Relaxed structures: Immm LiC(011) on C2/c BiVO4(010)

4 cells of LiC(011) on 2 of BiVO4(010), with [100] along [100]; the film is strained by +1.0% and +0.7% in the plane and +0.8% along its normal. The learned potential PET-MAD placed the film on the substrate, for up to three pairs of terminations. DFT then relaxed up to 6 Å on each side of the interface, with the rest of the substrate held and the rest of the film rigid, and the same atoms of each slab alone.

The interface (16 Bi, 48 C, 48 Li, 64 O and 16 V atoms), relaxed in r2SCAN+rVV10:
192
Lattice="-5.1087 5.1177 0 -5.112 -5.1177 0 0 0 57.6" pbc="T T F"
O -4.595 -1.139 7.163
O -8.204 1.145 7.158
O -3.094 1.145 7.158
O -4.593 3.979 7.163
Bi -6.381 -2.555 8.134
V -8.945 0.001 8.1
V -3.835 0.001 8.1
Bi -6.38 2.562 8.134
O -5.147 -4.286 9.006
O -7.616 -0.827 8.986
O -2.506 -0.827 8.986
O -5.145 0.831 9.006
O -5.132 -1.796 9.938
O -7.636 1.801 9.945
O -2.525 1.801 9.945
O -5.131 3.321 9.938
V -3.833 -2.56 10.841
Bi -6.386 -0.001 10.843
Bi -1.275 -0.001 10.843
V -3.831 2.557 10.841
O -4.519 -3.791 11.787
O -8.263 -1.323 11.781
O -3.153 -1.323 11.781
O -4.517 1.327 11.787
O -5.676 -1.288 12.889
O -7.1 1.288 12.889
O -1.99 1.288 12.889
O -5.674 3.829 12.889
V -6.389 -2.559 13.811
Bi -8.943 0 13.806
Bi -3.833 0 13.806
V -6.387 2.559 13.811
O -5.112 -3.282 14.727
O -7.666 -1.835 14.727
O -2.555 -1.835 14.727
O -5.11 1.835 14.727
O -5.111 -0.724 15.765
O -7.665 0.723 15.765
O -2.555 0.723 15.765
O -5.109 4.394 15.765
Bi -3.834 -2.559 16.686
V -6.388 0 16.681
V -1.278 0 16.681
Bi -3.832 2.559 16.686
O -5.676 -3.847 17.603
O -7.101 -1.271 17.603
O -1.991 -1.271 17.603
O -5.675 1.271 17.603
O -4.546 -1.271 18.671
O -8.23 1.271 18.671
O -3.12 1.271 18.671
O -4.544 3.847 18.671
Bi -6.389 -2.559 19.588
V -8.943 0 19.593
V -3.833 0 19.593
Bi -6.387 2.559 19.588
O -5.112 -4.394 20.509
O -7.666 -0.724 20.509
O -2.556 -0.723 20.509
O -5.11 0.723 20.509
O -5.111 -1.835 21.547
O -7.665 1.835 21.547
O -2.555 1.835 21.547
O -5.109 3.282 21.547
V -3.834 -2.559 22.463
Bi -6.388 0 22.468
Bi -1.278 0 22.468
V -3.832 2.559 22.463
O -4.547 -3.829 23.385
O -8.231 -1.288 23.385
O -3.12 -1.288 23.385
O -4.545 1.288 23.385
O -7.081 1.319 24.444
O -5.719 -1.33 24.469
O -2.029 1.255 24.464
O -5.656 3.796 24.45
V -6.41 -2.591 25.385
Bi -3.797 -0.028 25.363
Bi -8.888 0.067 25.389
V -6.352 2.563 25.396
O -5.129 -3.29 26.271
O -7.65 -1.816 26.346
O -2.478 -1.76 26.271
O -5.021 1.842 26.309
O -7.51 0.824 27.133
O -2.561 0.78 27.229
O -4.991 4.382 27.355
O -5.04 -0.804 27.556
V -1.268 0.022 28.133
Bi -3.796 2.565 28.119
V -6.438 0.084 28.227
Bi -3.944 -2.442 28.458
O -5.752 -3.83 29.083
O -2.011 -1.157 29.061
O -7.394 -0.956 29.148
O -5.74 1.302 29.2
Li -6.466 2.762 30.572
C -4.187 -1.794 30.805
Li -4.718 0.555 30.82
Li -5.819 -3.558 30.948
Li -8.173 -0.887 30.975
C -3.041 1.841 31.253
C -5.326 4.314 31.409
C -6.899 0.527 31.755
C -3.831 -1.469 31.961
C -2.377 2.36 32.181
C -10.022 0.011 32.26
C -6.134 1.308 32.352
Li -2.12 0.056 32.615
Li -6.011 -1.182 32.723
Li -8.542 1.49 32.723
Li -4.637 2.71 32.75
Li -7.33 -2.555 34.401
Li -3.553 -1.244 34.353
Li -9.898 0.086 34.419
Li -6.048 1.35 34.469
C -5.809 -1.013 34.889
C -1.99 0.277 34.886
C -8.405 1.607 34.883
C -4.525 2.847 34.878
C -5.23 -0.413 35.822
C -1.397 0.866 35.822
C -7.784 2.145 35.822
C -3.951 3.425 35.822
Li -4.977 -2.665 36.26
Li -7.532 -0.106 36.26
Li -3.699 1.173 36.26
Li -6.253 3.732 36.26
Li -5.047 -0.183 37.983
Li -1.214 1.097 37.983
Li -7.601 2.376 37.983
Li -3.768 3.656 37.983
C -4.786 -2.437 38.424
C -7.341 0.121 38.424
C -3.507 1.401 38.424
C -6.062 3.96 38.424
C -4.213 -1.953 39.424
C -6.767 0.606 39.424
C -2.934 1.885 39.424
C -5.488 4.444 39.424
Li -6.515 -1.646 39.861
Li -2.681 -0.366 39.861
Li -9.069 0.913 39.861
Li -5.236 2.192 39.861
Li -4.03 -1.722 41.584
Li -6.584 0.836 41.584
Li -2.751 2.116 41.584
Li -5.305 4.675 41.584
C -6.324 -1.418 42.026
C -2.49 -0.139 42.026
C -8.878 1.141 42.026
C -5.045 2.42 42.026
C -5.75 -0.934 43.025
C -1.917 0.345 43.025
C -8.304 1.625 43.025
C -4.471 2.904 43.025
Li -5.497 -3.186 43.463
Li -8.052 -0.627 43.463
Li -4.218 0.653 43.463
Li -6.773 3.212 43.463
Li -5.567 -0.703 45.186
Li -1.734 0.576 45.186
Li -8.121 1.856 45.186
Li -4.288 3.135 45.186
C -5.306 -2.958 45.627
C -7.861 -0.399 45.627
C -4.027 0.88 45.627
C -6.582 3.439 45.627
C -4.713 -2.373 46.556
C -7.267 0.186 46.556
C -3.434 1.466 46.556
C -5.989 4.024 46.556
Li -7.027 -2.127 47.024
Li -3.194 -0.847 47.024
Li -9.582 0.432 47.024
Li -5.749 1.712 47.024
Li -4.534 -2.203 48.74
Li -7.088 0.356 48.74
Li -3.255 1.635 48.74
Li -5.809 4.194 48.74
C -6.857 -1.969 49.218
C -3.024 -0.69 49.218
C -9.412 0.59 49.218
C -5.579 1.869 49.218
C -6.221 -1.328 50.079
C -2.388 -0.048 50.079
C -8.776 1.231 50.079
C -4.942 2.511 50.079
Li -6.024 -3.688 50.448
Li -8.578 -1.129 50.448
Li -4.745 0.15 50.448
Li -7.299 2.709 50.448

The strained slab of Immm LiC(011) alone (48 C and 48 Li atoms), relaxed in r2SCAN+rVV10:
96
Lattice="-5.1087 5.1177 0 -5.112 -5.1177 0 0 0 33.6" pbc="T T F"
Li -5.77 -3.527 7.068
Li -8.324 -0.969 7.068
Li -4.491 0.311 7.068
Li -7.046 2.87 7.068
C -4.298 -2.054 7.449
C -6.853 0.505 7.45
C -3.02 1.784 7.45
C -5.574 4.343 7.45
C -7.487 -2.687 8.305
C -3.654 -1.408 8.306
C -10.041 -0.128 8.305
C -6.208 1.151 8.305
Li -5.987 -1.185 8.793
Li -2.154 0.094 8.793
Li -8.541 1.374 8.793
Li -4.708 2.653 8.793
Li -7.323 -2.53 10.496
Li -3.49 -1.25 10.496
Li -9.878 0.029 10.496
Li -6.044 1.309 10.496
C -5.804 -1.007 10.966
C -1.97 0.272 10.966
C -8.358 1.552 10.965
C -4.525 2.831 10.965
C -5.212 -0.429 11.903
C -1.379 0.85 11.903
C -7.766 2.13 11.903
C -3.933 3.409 11.903
Li -4.959 -2.681 12.34
Li -7.514 -0.122 12.34
Li -3.68 1.158 12.34
Li -6.235 3.716 12.34
Li -5.029 -0.198 14.064
Li -1.196 1.081 14.064
Li -7.583 2.36 14.064
Li -3.75 3.64 14.064
C -4.768 -2.453 14.505
C -7.323 0.106 14.505
C -3.489 1.385 14.505
C -6.044 3.944 14.505
C -4.194 -1.969 15.504
C -6.749 0.59 15.504
C -2.916 1.869 15.504
C -5.47 4.428 15.504
Li -6.496 -1.662 15.942
Li -2.663 -0.382 15.942
Li -9.051 0.897 15.942
Li -5.217 2.177 15.942
Li -4.011 -1.738 17.665
Li -6.566 0.821 17.665
Li -2.733 2.1 17.665
Li -5.287 4.659 17.665
C -6.305 -1.434 18.106
C -2.472 -0.155 18.106
C -8.86 1.125 18.106
C -5.026 2.404 18.106
C -5.732 -0.95 19.106
C -1.899 0.33 19.106
C -8.286 1.609 19.106
C -4.453 2.889 19.106
Li -5.479 -3.201 19.543
Li -8.034 -0.642 19.543
Li -4.2 0.637 19.543
Li -6.755 3.196 19.543
Li -5.549 -0.719 21.266
Li -1.716 0.56 21.266
Li -8.103 1.84 21.266
Li -4.27 3.119 21.266
C -5.288 -2.974 21.708
C -7.842 -0.415 21.708
C -4.009 0.865 21.708
C -6.564 3.423 21.708
C -4.695 -2.388 22.637
C -7.249 0.17 22.637
C -3.416 1.45 22.637
C -5.97 4.009 22.637
Li -7.009 -2.142 23.105
Li -3.176 -0.863 23.105
Li -9.564 0.416 23.105
Li -5.73 1.696 23.105
Li -4.515 -2.219 24.82
Li -7.07 0.34 24.82
Li -3.236 1.619 24.82
Li -5.791 4.178 24.82
C -6.839 -1.985 25.299
C -3.006 -0.705 25.299
C -9.393 0.574 25.299
C -5.56 1.854 25.299
C -6.203 -1.343 26.16
C -2.37 -0.064 26.16
C -8.757 1.216 26.16
C -4.924 2.495 26.16
Li -6.005 -3.703 26.529
Li -8.56 -1.145 26.529
Li -4.727 0.135 26.529
Li -7.281 2.694 26.529

The interface (16 Bi, 48 C, 48 Li, 64 O and 16 V atoms), relaxed in r2SCAN+rVV10:
192
Lattice="-5.1087 5.1177 0 -5.112 -5.1177 0 0 0 57.6" pbc="T T F"
O -7.814 1.825 7.149
O -2.704 1.825 7.149
O -4.989 -1.79 7.178
O -4.987 3.327 7.178
V -3.837 -2.558 8.105
Bi -6.379 -0.02 8.136
Bi -1.269 -0.02 8.136
V -3.836 2.559 8.105
O -4.661 -3.889 8.991
O -8.112 -1.245 9.002
O -3.001 -1.245 9.002
O -4.659 1.229 8.991
O -5.63 -1.258 9.948
O -7.146 1.259 9.947
O -2.035 1.259 9.947
O -5.629 3.86 9.948
V -6.392 -2.56 10.847
V -6.391 2.558 10.847
Bi -8.941 0.001 10.851
Bi -3.83 0.001 10.851
O -5.154 -3.247 11.787
O -7.625 -1.872 11.792
O -2.515 -1.872 11.792
O -5.153 1.871 11.787
O -5.111 -0.724 12.879
O -7.665 0.723 12.879
O -2.555 0.723 12.879
O -5.109 4.394 12.879
Bi -3.834 -2.559 13.8
V -6.388 0 13.795
V -1.278 0 13.795
Bi -3.832 2.559 13.8
O -5.676 -3.847 14.717
O -7.101 -1.271 14.717
O -1.991 -1.271 14.717
O -5.675 1.271 14.717
O -4.546 -1.271 15.785
O -8.23 1.271 15.785
O -3.12 1.271 15.785
O -4.544 3.847 15.785
Bi -6.389 -2.559 16.701
V -8.943 0 16.706
V -3.833 0 16.706
Bi -6.387 2.559 16.701
O -5.112 -4.394 17.622
O -7.666 -0.724 17.622
O -2.556 -0.723 17.622
O -5.11 0.723 17.622
O -5.111 -1.835 18.661
O -7.665 1.835 18.661
O -2.555 1.835 18.661
O -5.109 3.282 18.661
V -3.834 -2.559 19.577
Bi -6.388 0 19.582
Bi -1.278 0 19.582
V -3.832 2.559 19.577
O -4.547 -3.829 20.499
O -8.231 -1.288 20.499
O -3.12 -1.288 20.499
O -4.545 1.288 20.499
O -5.676 -1.288 21.567
O -7.1 1.288 21.567
O -1.99 1.288 21.567
O -5.674 3.829 21.567
V -6.389 -2.559 22.488
Bi -8.943 0 22.483
Bi -3.833 0 22.483
V -6.387 2.559 22.488
O -5.112 -3.282 23.404
O -7.666 -1.835 23.404
O -2.555 -1.835 23.404
O -5.11 1.835 23.404
O -5.15 -0.735 24.45
O -7.63 0.7 24.446
O -2.581 0.755 24.466
O -5.155 4.444 24.47
Bi -3.767 -2.613 25.392
V -6.385 -0.036 25.398
V -1.308 0.022 25.386
Bi -3.859 2.523 25.365
O -5.648 -3.857 26.348
O -7.098 -1.367 26.312
O -2.004 -1.254 26.277
O -5.59 1.192 26.275
O -8.117 1.117 27.137
O -3.053 1.286 27.237
O -4.564 -1.394 27.371
O -4.634 3.772 27.57
Bi -6.381 -2.593 28.126
V -3.809 -0.004 28.143
V -8.855 0.052 28.236
Bi -6.269 2.679 28.474
O -2.54 -0.629 29.093
O -4.987 0.742 29.071
O -4.782 -4.103 29.157
O -7.635 -0.65 29.206
Li -6.181 0.085 30.577
Li -8.377 -1.665 30.828
C -5.613 2.925 30.811
Li -4.7 -3.311 30.979
Li -2.262 -0.555 30.956
C -1.977 1.777 31.26
C -4.626 -1.045 31.423
C -8.391 0.533 31.754
C -5.281 2.576 31.968
C -1.456 1.116 32.189
C -3.808 -1.46 32.271
C -7.633 -0.246 32.361
Li -3.761 0.859 32.625
Li -7.439 2.176 32.729
Li -4.988 4.756 32.731
Li -6.229 -1.742 32.76
Li -3.728 -1.582 34.429
Li -1.251 0.962 34.408
Li -5.051 2.301 34.361
Li -7.575 -0.32 34.478
C -6.083 -1.847 34.888
C -3.535 0.734 34.895
C -7.316 2.037 34.887
C -4.823 4.557 34.9
C -5.489 -2.405 35.831
C -2.933 0.153 35.831
C -6.766 1.433 35.831
C -4.21 3.992 35.831
Li -5.235 -0.154 36.269
Li -9.068 1.125 36.269
Li -2.679 2.405 36.269
Li -6.511 3.684 36.269
Li -5.306 -2.636 37.992
Li -2.75 -0.077 37.992
Li -6.583 1.202 37.992
Li -4.027 3.761 37.992
C -5.044 -0.382 38.433
C -8.877 0.898 38.433
C -2.488 2.177 38.433
C -6.321 3.457 38.433
C -4.471 -0.866 39.433
C -8.303 0.414 39.433
C -1.915 1.693 39.433
C -5.747 2.972 39.433
Li -2.941 -2.453 39.87
Li -6.773 -1.173 39.87
Li -0.385 0.106 39.87
Li -4.217 1.386 39.87
Li -4.288 -1.097 41.593
Li -8.12 0.183 41.593
Li -1.732 1.462 41.593
Li -5.564 2.742 41.593
C -2.75 -2.68 42.034
C -6.582 -1.401 42.034
C -0.194 -0.121 42.034
C -4.026 1.158 42.034
C -6.009 -1.885 43.034
C -3.453 0.674 43.034
C -7.285 1.953 43.034
C -4.729 4.512 43.034
Li -4.478 -3.472 43.471
Li -1.922 -0.913 43.471
Li -5.755 0.367 43.471
Li -3.199 2.925 43.471
Li -5.826 -2.116 45.194
Li -3.27 0.443 45.194
Li -7.102 1.723 45.194
Li -4.546 4.281 45.194
C -4.287 -3.699 45.636
C -1.732 -1.14 45.636
C -5.564 0.139 45.636
C -3.008 2.698 45.636
C -4.971 -0.446 46.565
C -8.803 0.833 46.565
C -2.415 2.113 46.565
C -6.247 3.392 46.565
Li -3.453 -1.972 47.033
Li -7.285 -0.692 47.033
Li -0.897 0.587 47.033
Li -4.729 1.867 47.033
Li -4.792 -0.616 48.749
Li -8.624 0.664 48.749
Li -2.236 1.943 48.749
Li -6.068 3.223 48.749
C -3.283 -2.129 49.227
C -7.116 -0.85 49.227
C -0.727 0.429 49.227
C -4.56 1.709 49.227
C -6.48 -1.491 50.088
C -3.924 1.067 50.088
C -7.756 2.347 50.088
C -5.2 4.906 50.088
Li -5.004 -2.969 50.457
Li -2.448 -0.411 50.457
Li -6.281 0.869 50.457
Li -3.725 3.428 50.457
